Relaxed surfaces of KTb3Ni8As8 (P4/mmm)

Miller indices refer to the conventional cell with roughly a = 4.0 Å, c = 21.1 Å. A slab's termination, or an adsorbate's site, needn't be the most stable one. Unless it was free, the lattice is the bulk crystal's, which may come from another functional.

A (001) slab (16 As, 2 K, 16 Ni and 6 Tb atoms), relaxed in r2SCAN:
40
Lattice="5.6512 0 0 0 5.6512 0 0 0 36.7902" pbc="T T F"
K 0 0 8.079
As 2.826 0 9.704
As 0 2.826 9.704
Ni 1.411 1.411 10.936
Ni 4.241 1.411 10.936
Ni 1.411 4.241 10.936
Ni 4.241 4.241 10.936
As 0 0 12.109
As 2.826 2.826 12.095
Tb 2.826 0 13.431
Tb 0 2.826 13.431
As 0 0 14.712
As 2.826 2.826 14.705
Ni 1.414 1.414 15.917
Ni 4.237 1.414 15.917
Ni 1.414 4.237 15.917
Ni 4.237 4.237 15.917
As 2.826 0 17.101
As 0 2.826 17.101
Tb 0 0 18.394
Tb 2.826 2.826 18.397
As 2.826 0 19.689
As 0 2.826 19.689
Ni 1.412 1.412 20.873
Ni 4.24 1.412 20.873
Ni 1.412 4.24 20.873
Ni 4.24 4.24 20.873
As 0 0 22.085
As 2.826 2.826 22.078
Tb 2.826 0 23.359
Tb 0 2.826 23.359
As 0 0 24.695
As 2.826 2.826 24.681
Ni 1.415 1.415 25.854
Ni 4.236 1.415 25.854
Ni 1.415 4.236 25.854
Ni 4.236 4.236 25.854
As 2.826 0 27.087
As 0 2.826 27.087
K 2.826 2.826 28.711

A (102) slab (24 As, 3 K, 24 Ni and 9 Tb atoms), relaxed in r2SCAN:
60
Lattice="3.996 0 0 0 22.6846 0 0 0 26.0927" pbc="T T F"
As 0 15.317 7.713
As 1.998 10.352 7.808
As 0 5.226 7.87
As 1.998 0.443 7.966
Ni 1.998 16.229 8.307
Ni 0 11.204 8.483
Ni 1.998 6.063 8.563
Ni 0 0.98 8.791
Tb 1.998 13.644 9.104
Tb 0 8.484 9.238
K 0 20.126 9.153
Tb 1.998 3.267 9.311
Ni 0 16.204 9.871
Ni 1.998 10.81 10.132
Ni 0 5.582 10.215
Ni 1.998 0.277 10.347
As 1.998 17.286 10.355
As 0 11.901 10.65
As 1.998 6.609 10.754
As 0 1.213 11.018
As 0 14.449 11.428
As 1.998 9.027 11.614
As 0 3.725 11.65
As 1.998 21.045 11.816
Ni 1.998 15.508 11.953
Ni 0 10.104 12.148
Ni 1.998 4.77 12.197
Ni 0 22.055 12.411
Tb 1.998 12.475 12.888
Tb 0 7.119 13.046
K 0 18.461 13.046
Tb 1.998 1.763 13.204
Ni 0 14.867 13.681
Ni 0 4.133 13.945
Ni 1.998 9.468 13.895
Ni 1.998 21.414 14.14
As 1.998 15.877 14.276
As 0 10.512 14.443
As 1.998 5.211 14.478
As 0 22.474 14.665
As 0 13.024 15.074
As 1.998 7.629 15.339
As 0 2.336 15.443
Ni 1.998 13.96 15.745
As 1.998 19.636 15.737
Ni 0 8.655 15.878
Ni 1.998 3.427 15.96
Ni 0 20.718 16.221
Tb 1.998 10.971 16.782
Tb 0 5.754 16.855
K 0 16.796 16.94
Tb 1.998 0.593 16.988
Ni 0 13.257 17.301
Ni 1.998 8.174 17.53
Ni 0 3.033 17.61
Ni 1.998 20.693 17.786
As 1.998 13.794 18.126
As 0 9.012 18.223
As 1.998 3.885 18.285
As 0 21.605 18.38

A (103) slab (24 As, 3 K, 24 Ni and 9 Tb atoms), relaxed in r2SCAN with the first 25 atoms held:
60
Lattice="3.996 0 0 0 24.381 0 0 0 26.8527" pbc="T T F"
As 1.998 7.138 11.407
Ni 1.998 11.399 11.518
Ni 0 24.193 11.859
As 0 4.069 11.968
K 0 20.451 12.041
As 0 12.453 12.113
Ni 0 16.71 12.223
Ni 1.998 5.123 12.563
As 1.998 9.384 12.675
As 1.998 17.772 12.822
Tb 1.998 1.979 13.083
Ni 0 10.417 13.258
As 0 14.714 13.39
Ni 1.998 23.211 13.599
Tb 0 7.278 13.781
Ni 1.998 15.727 13.962
As 0 24.224 14.171
Ni 0 4.14 14.303
Tb 1.998 12.578 14.479
As 1.998 21.166 14.739
As 1.998 5.173 14.886
Ni 1.998 9.434 14.998
Ni 0 22.228 15.339
As 0 2.104 15.448
K 0 18.487 15.521
As 1.998 1.314 7.704
As 0 6.031 8.404
K 0 22.568 8.524
Ni 0 1.771 8.567
As 1.998 11.23 9.148
Ni 1.998 6.813 9.18
As 1.998 19.571 9.261
Ni 0 18.609 9.362
Tb 1.998 3.96 9.482
Ni 0 12.03 9.887
As 0 16.381 9.909
Ni 1.998 0.856 10.063
Tb 0 9.217 10.258
Ni 1.998 17.522 10.478
As 0 1.814 10.787
Ni 0 6.111 10.784
Tb 1.998 14.471 11.005
As 1.998 23.166 11.247
As 0 10.516 15.595
Ni 0 14.656 15.794
Ni 1.998 3.171 16.075
As 1.998 7.409 16.12
As 1.998 15.812 16.278
Tb 1.998 0.199 16.65
Ni 0 8.416 16.738
Ni 1.998 21.878 16.913
Ni 1.998 13.613 16.958
Tb 0 5.368 17.324
As 0 12.653 17.281
Ni 0 2.567 17.673
As 0 22.658 17.657
Tb 1.998 10.463 17.844
Ni 1.998 7.691 18.35
As 1.998 3.312 18.451
As 0 8.47 19.133

A (113) slab (32 As, 4 K, 32 Ni and 12 Tb atoms), relaxed in r2SCAN with the first 33 atoms held:
80
Lattice="5.6512 0 0 2.8256 22.8599 0 0 0 26.2403" pbc="T T F"
Ni 1.413 1.371 11.285
Ni 4.238 1.371 11.285
As 2.826 5.387 11.367
K 2.826 20.764 11.422
As 5.651 13.281 11.476
Ni 4.238 17.298 11.559
Ni 7.064 17.298 11.559
Tb 2.826 14.463 11.948
As 5.651 22.575 12.144
As 5.651 7.613 12.255
Ni 4.238 11.634 12.34
Ni 7.064 11.634 12.34
As 5.651 15.693 12.439
Tb 2.826 8.81 12.734
As 5.651 1.928 13.028
Ni 1.413 5.987 13.128
Ni 4.238 5.987 13.128
As 5.651 10.008 13.212
As 2.826 17.906 13.323
Tb 2.826 3.158 13.519
Ni 1.413 0.323 13.909
Ni 4.238 0.323 13.909
As 5.651 4.34 13.991
K 5.651 19.717 14.046
As 2.826 12.234 14.101
Ni 4.238 16.25 14.183
Ni 7.064 16.25 14.183
Tb 5.651 13.415 14.572
As 2.826 21.527 14.769
As 2.826 6.565 14.88
Ni 1.413 10.586 14.964
Ni 4.238 10.586 14.964
As 2.826 14.645 15.063
As 5.651 4.026 7.564
As 2.826 19.836 8.032
Ni 1.561 7.862 8.064
Ni 4.091 7.862 8.064
Tb 2.826 5.242 8.366
K 5.651 21.823 8.494
As 5.651 6.372 8.593
As 2.826 14.37 8.593
Ni 1.188 2.626 8.943
Ni 4.463 2.626 8.943
Ni 4.088 18.408 9.182
Ni 7.215 18.408 9.182
Tb 5.651 15.568 9.42
As 5.651 0.711 9.531
As 2.826 8.727 9.674
As 2.826 16.622 9.814
Ni 4.12 12.937 9.86
Ni 7.183 12.937 9.86
Tb 5.651 9.899 10.186
As 2.826 2.962 10.406
Ni 1.36 6.992 10.498
Ni 4.291 6.992 10.498
As 2.826 11.148 10.5
As 5.651 18.988 10.696
Tb 5.651 4.268 10.927
Tb 5.651 7.641 15.341
As 2.826 0.996 15.632
Ni 1.394 4.907 15.806
Ni 4.257 4.907 15.806
As 2.826 8.98 15.841
Tb 5.651 2.106 16.037
As 5.651 16.859 15.958
Ni 4.381 22.096 16.298
Ni 6.921 22.096 16.298
Ni 4.451 14.951 16.566
Ni 6.851 14.951 16.566
As 2.826 3.299 16.74
As 5.651 11.203 16.806
K 2.826 18.655 16.946
Tb 2.826 12.295 17.048
Ni 1.246 9.339 17.363
Ni 4.406 9.339 17.363
As 5.651 20.655 17.426
As 5.651 5.467 17.642
Tb 2.826 6.732 17.795
As 5.651 13.501 17.902
As 5.651 7.812 18.58

A (101) slab (24 As, 3 K, 24 Ni and 9 Tb atoms), relaxed in r2SCAN with the first 24 atoms held:
60
Lattice="3.996 0 0 0 21.603 0 0 0 27.6624" pbc="T T F"
As 1.998 0.807 11.707
Ni 1.998 12.126 11.804
Ni 0 2.005 11.933
As 0 13.315 12.028
Tb 1.998 4.451 12.393
As 0 15.867 12.509
Ni 1.998 17.01 12.724
Ni 0 6.89 12.852
As 1.998 8.056 13.071
K 0 20.125 13.31
As 1.998 10.591 13.549
Ni 0 11.756 13.768
Ni 1.998 1.636 13.896
As 0 2.78 14.112
Tb 1.998 14.195 14.227
As 0 5.331 14.592
Ni 0 16.641 14.687
Ni 1.998 6.52 14.816
As 1.998 17.839 14.913
Tb 0 8.954 15.274
As 1.998 0.068 15.634
Ni 1.998 11.387 15.732
Ni 0 1.266 15.86
As 0 12.576 15.955
As 1.998 2.36 7.499
Ni 0 3.024 8.187
Tb 1.998 5.238 8.618
As 0 16.199 8.631
As 1.998 8.785 8.869
Ni 0 7.775 9.119
Ni 1.998 17.189 9.073
K 0 21.128 9.208
As 1.998 11.417 9.439
Ni 1.998 2.433 9.944
Ni 0 12.236 10.055
As 0 3.594 10.326
Tb 1.998 14.785 10.287
As 0 6.165 10.662
Ni 0 17.365 10.654
Ni 1.998 7.377 10.841
As 1.998 18.539 10.926
Tb 0 9.696 11.307
As 0 15.082 16.335
Tb 1.998 3.817 16.358
Ni 1.998 16.219 16.702
Ni 0 6.143 16.81
As 1.998 7.339 16.977
As 1.998 9.882 17.445
K 0 19.188 17.421
Ni 1.998 1.359 17.502
Ni 0 11.064 17.715
As 0 2.191 18.119
Tb 1.998 13.372 18.28
Ni 0 15.742 18.442
Ni 1.998 5.771 18.555
As 0 4.757 18.79
Tb 0 8.336 19.05
As 1.998 16.412 19.12
Ni 1.998 10.677 19.522
As 0 11.588 20.057

A (117) slab (40 As, 5 K, 40 Ni and 15 Tb atoms), relaxed in r2SCAN with the first 37 atoms held:
100
Lattice="5.6512 0 0 2.8256 29.0162 0 0 0 25.747" pbc="T T F"
As 2.826 28.096 11.022
K 5.651 11.681 11.176
As 5.651 24.282 11.331
Tb 2.826 3.69 11.455
Ni 4.238 22.452 11.556
Ni 7.064 22.452 11.556
As 5.651 20.603 11.765
As 5.651 8.329 11.915
Ni 1.413 6.473 12.117
Ni 4.238 6.473 12.117
As 2.826 16.777 12.062
Tb 2.826 25.226 12.21
Ni 4.238 14.963 12.303
Ni 7.064 14.963 12.303
As 5.651 4.659 12.357
As 2.826 13.107 12.505
As 2.826 0.833 12.655
Ni 4.238 28.001 12.864
Ni 7.064 28.001 12.864
Tb 5.651 17.746 12.965
As 5.651 26.17 13.089
K 2.826 9.755 13.244
As 2.826 22.356 13.398
Tb 5.651 1.764 13.522
Ni 4.238 20.526 13.623
Ni 7.064 20.526 13.623
As 2.826 18.677 13.832
As 2.826 6.403 13.982
As 5.651 14.851 14.13
Ni 1.413 4.547 14.185
Ni 4.238 4.547 14.185
Tb 5.651 23.3 14.277
As 2.826 2.733 14.425
Ni 1.413 13.037 14.37
Ni 4.238 13.037 14.37
As 5.651 11.181 14.572
As 2.826 27.923 14.722
As 5.651 11.873 7.74
As 2.826 20.822 7.792
As 2.826 4.694 8.317
As 5.651 8.249 8.268
Ni 1.255 10.129 8.258
Ni 4.397 10.129 8.258
Tb 5.651 0.316 8.394
As 2.826 17.007 8.423
Ni 4.017 18.99 8.523
Ni 7.286 18.99 8.523
As 2.826 0.8 8.689
K 2.826 13.627 8.753
Ni 1.597 2.822 8.972
Ni 4.054 2.822 8.972
Tb 5.651 21.643 9.007
As 2.826 26.382 9.036
Tb 5.651 5.481 9.386
As 2.826 22.583 9.633
Ni 4.08 24.545 9.726
Ni 7.222 24.545 9.726
As 2.826 10.16 9.853
As 5.651 18.682 9.993
Ni 1.417 8.266 10.091
Ni 4.235 8.266 10.091
As 2.826 6.41 10.228
Ni 4.274 16.841 10.224
Ni 7.028 16.841 10.224
Tb 5.651 27.191 10.217
As 5.651 14.971 10.411
As 5.651 2.684 10.545
Ni 1.501 0.897 10.759
Ni 4.15 0.897 10.759
Tb 2.826 19.728 10.95
Tb 2.826 15.826 14.965
Ni 4.308 26.083 14.968
Ni 6.994 26.083 14.968
As 2.826 24.289 15.187
K 5.651 7.86 15.327
As 5.651 20.477 15.548
Tb 5.651 28.823 15.498
Ni 4.198 18.659 15.703
Ni 7.104 18.659 15.703
Ni 1.193 2.461 15.941
Ni 4.458 2.461 15.941
As 5.651 16.853 15.918
As 5.651 4.493 16.074
Ni 1.574 11.12 16.195
Ni 4.078 11.12 16.195
As 2.826 13.034 16.237
Tb 2.826 21.386 16.34
As 5.651 0.617 16.699
As 2.826 9.337 16.741
Ni 4.434 24.153 16.744
Ni 6.868 24.153 16.744
Tb 5.651 13.924 16.943
As 5.651 26.195 17.035
K 2.826 5.685 17.301
Tb 2.826 26.672 17.337
Ni 1.64 16.613 17.408
Ni 4.012 16.613 17.408
As 5.651 22.271 17.387
As 2.826 18.633 17.585
As 2.826 14.773 18.141

A (117) slab (40 As, 5 K, 40 Ni and 15 Tb atoms), relaxed in r2SCAN with the first 47 atoms held:
100
Lattice="5.6512 0 0 2.8256 29.0162 0 0 0 28.2595" pbc="T T F"
As 2.826 28.334 11.915
Ni 4.238 18.03 11.97
Ni 7.064 18.03 11.97
Tb 5.651 7.767 12.062
As 5.651 16.215 12.21
Ni 4.238 26.519 12.155
Ni 7.064 26.519 12.155
As 2.826 24.664 12.357
As 2.826 12.39 12.508
Ni 1.413 10.541 12.716
Ni 4.238 10.541 12.716
Tb 2.826 0.287 12.818
As 2.826 8.71 12.942
K 2.826 21.312 13.096
As 5.651 4.897 13.251
Tb 5.651 13.32 13.374
Ni 1.413 3.066 13.476
Ni 4.238 3.066 13.476
As 5.651 1.218 13.685
As 2.826 17.959 13.835
Ni 4.238 16.104 14.037
Ni 7.064 16.104 14.037
As 5.651 26.408 13.982
Tb 2.826 5.841 14.13
Ni 4.238 24.593 14.222
Ni 7.064 24.593 14.222
As 2.826 14.289 14.277
As 5.651 22.738 14.425
As 5.651 10.464 14.575
Ni 1.413 8.615 14.784
Ni 4.238 8.615 14.784
Tb 2.826 27.377 14.885
As 5.651 6.784 15.009
K 5.651 19.386 15.163
As 2.826 2.971 15.318
Tb 2.826 11.394 15.442
Ni 1.413 1.14 15.543
Ni 4.238 1.14 15.543
As 5.651 28.308 15.752
As 5.651 16.033 15.902
As 2.826 24.482 16.05
Ni 1.413 14.178 16.104
Ni 4.238 14.178 16.104
Tb 5.651 3.914 16.197
As 5.651 12.363 16.345
Ni 4.238 22.667 16.29
Ni 7.064 22.667 16.29
As 5.651 3.334 7.623
As 2.826 28.565 8.292
Ni 1.192 1.521 8.403
Ni 4.459 1.521 8.403
Tb 2.826 4.162 8.845
As 5.651 8.956 8.939
K 2.826 25.456 8.97
As 5.651 5.152 9.39
Ni 1.245 7.104 9.55
Ni 4.407 7.104 9.55
As 2.826 1.241 9.881
Tb 2.826 9.728 10.143
Ni 4.294 28.392 10.102
Ni 7.008 28.392 10.102
As 5.651 26.475 10.241
As 5.651 14.44 10.278
Tb 5.651 2.278 10.82
As 5.651 10.668 10.807
Ni 1.262 12.598 10.898
Ni 4.389 12.598 10.898
As 2.826 6.804 11.105
K 5.651 23.251 11.227
Ni 1.337 5.021 11.344
Ni 4.314 5.021 11.344
Tb 2.826 15.241 11.399
As 5.651 19.728 11.512
As 2.826 3.231 11.631
As 2.826 8.444 16.626
As 2.826 20.97 16.729
Ni 1.335 6.658 16.916
Ni 4.316 6.658 16.916
Tb 5.651 25.456 16.853
As 2.826 4.874 17.154
K 2.826 17.38 17.274
Tb 5.651 9.396 17.444
Ni 4.086 28.097 17.361
Ni 7.217 28.097 17.361
As 5.651 1.016 17.451
As 2.826 14.166 17.992
As 2.826 26.252 17.978
Tb 2.826 1.958 18.119
Ni 1.469 12.289 18.143
Ni 4.183 12.289 18.143
As 2.826 10.428 18.379
Ni 1.247 4.584 18.716
Ni 4.404 4.584 18.716
As 5.651 6.537 18.876
As 5.651 2.727 19.316
Tb 2.826 7.499 19.414
Ni 1.194 10.18 19.867
Ni 4.457 10.18 19.867
As 5.651 12.156 19.92
As 5.651 8.369 20.64
